Relaxed structures from a DFT study of Ta(NMe2)5 adsorbed on bare Cu(111)

They can include metastable forms and reference structures, such as a clean host or a free molecule. Learned potentials proposed many of the starting structures, and made any amorphous part.

A slab (C10Cu108H30N5Ta), relaxed in vdW-DF2 with the first 54 atoms held:
154
Lattice="13.7917 0 0 -6.8958 11.9439 0 0 0 31.629" pbc="T T F"
Cu 3.065 0 5.271
Cu 7.662 0 5.271
Cu 12.259 0 5.271
Cu 0.766 1.327 5.271
Cu 5.363 1.327 5.271
Cu 9.961 1.327 5.271
Cu -1.533 2.655 5.271
Cu 3.065 2.655 5.271
Cu 7.662 2.655 5.271
Cu 0.767 3.981 5.271
Cu 5.363 3.981 5.271
Cu 9.961 3.981 5.271
Cu -1.533 5.308 5.271
Cu 3.065 5.308 5.271
Cu 7.662 5.308 5.271
Cu -3.831 6.636 5.271
Cu 0.766 6.636 5.271
Cu 5.363 6.636 5.271
Cu -1.533 7.963 5.271
Cu 3.065 7.963 5.271
Cu 7.662 7.963 5.271
Cu -3.831 9.289 5.271
Cu 0.767 9.289 5.271
Cu 5.363 9.289 5.271
Cu -6.13 10.617 5.271
Cu -1.533 10.617 5.271
Cu 3.065 10.617 5.271
Cu 1.533 0 7.439
Cu 6.13 0 7.439
Cu 10.726 0 7.439
Cu -0.766 1.327 7.439
Cu 3.831 1.327 7.439
Cu 8.428 1.327 7.439
Cu 1.533 2.655 7.439
Cu 6.13 2.655 7.439
Cu 10.726 2.655 7.439
Cu -0.766 3.981 7.439
Cu 3.831 3.981 7.439
Cu 8.428 3.981 7.439
Cu -3.065 5.308 7.439
Cu 1.533 5.308 7.439
Cu 6.13 5.308 7.439
Cu -0.767 6.636 7.439
Cu 3.831 6.636 7.439
Cu 8.428 6.636 7.439
Cu -3.065 7.963 7.439
Cu 1.533 7.963 7.439
Cu 6.13 7.963 7.439
Cu -5.363 9.289 7.439
Cu -0.767 9.289 7.439
Cu 3.831 9.289 7.439
Cu -3.065 10.617 7.439
Cu 1.533 10.617 7.439
Cu 6.13 10.617 7.439
Cu 2.281 1.298 9.589
Cu 6.879 1.299 9.591
Cu 11.475 1.298 9.592
Cu -0.018 2.622 9.589
Cu 4.583 2.626 9.59
Cu 9.176 2.623 9.588
Cu 11.475 3.95 9.587
Cu 2.286 3.953 9.588
Cu 6.88 3.953 9.591
Cu -0.015 5.278 9.578
Cu 4.585 5.28 9.59
Cu 9.176 5.281 9.587
Cu -2.318 6.609 9.584
Cu 2.285 6.607 9.585
Cu 6.881 6.608 9.591
Cu -0.014 7.939 9.584
Cu 4.585 7.935 9.588
Cu 9.177 7.936 9.59
Cu -2.316 9.265 9.588
Cu 2.283 9.263 9.59
Cu 6.88 9.263 9.591
Cu -4.615 10.592 9.588
Cu -0.017 10.59 9.592
Cu 4.582 10.589 9.59
Cu -2.316 11.917 9.591
Cu 2.281 11.915 9.59
Cu 6.879 11.916 9.592
Cu 3.042 2.609 11.745
Cu 0.739 3.938 11.733
Cu 9.931 3.94 11.737
Cu -1.553 5.27 11.728
Cu 3.046 5.27 11.745
Cu 0.738 6.591 11.727
Cu 9.932 6.591 11.745
Cu -1.555 7.924 11.733
Cu 3.047 7.92 11.737
Cu -3.857 9.253 11.743
Cu 0.741 1.286 11.756
Cu 5.34 1.285 11.754
Cu 9.934 1.284 11.751
Cu 7.637 2.612 11.754
Cu 12.234 2.611 11.754
Cu 5.34 3.938 11.752
Cu 7.636 5.266 11.754
Cu 5.342 6.595 11.754
Cu 7.638 7.923 11.752
Cu 0.743 9.249 11.753
Cu 5.34 9.249 11.753
Cu -1.557 10.575 11.756
Cu 3.043 10.577 11.75
Cu 7.637 10.576 11.754
Cu -3.856 11.903 11.754
Cu 0.742 11.902 11.754
Cu 5.339 11.902 11.755
H 11.881 3.239 14.399
H 1.07 8.739 14.375
H 1.184 4.262 14.585
H 2.675 5.218 14.588
H -3.513 6.76 14.588
H -2.022 7.716 14.573
H 11.01 4.644 15.03
H 1.944 7.341 15.018
C 2.014 4.589 15.213
C -2.851 7.395 15.205
C 11.566 3.758 15.322
C 1.387 8.229 15.302
H -0.004 2.344 15.51
H 2.605 3.703 15.496
H -3.441 8.283 15.481
H -0.834 9.643 15.483
H 2.066 8.923 15.822
H 10.887 3.071 15.85
N 0.223 7.895 16.139
N -1.06 4.098 16.153
C -0.325 2.845 16.436
N 1.524 5.313 16.387
N -2.359 6.682 16.385
C -0.512 9.15 16.413
H 9.609 5.597 16.698
H 3.348 6.4 16.687
Ta -0.418 5.999 16.754
H 0.144 9.858 16.94
H -0.98 2.142 16.971
H 0.555 3.033 17.048
H -1.39 8.966 17.028
C 2.657 5.737 17.23
C -3.492 6.266 17.234
H 3.239 4.863 17.558
H -4.074 7.144 17.553
H -3.139 5.746 18.124
H 2.306 6.267 18.115
N -0.416 6.006 18.767
H -0.597 3.903 18.988
H -0.235 8.111 18.972
C -0.502 4.795 19.603
C -0.328 7.223 19.594
H 0.394 4.691 20.231
H -1.223 7.331 20.223
H -1.374 4.846 20.27
H 0.545 7.177 20.26
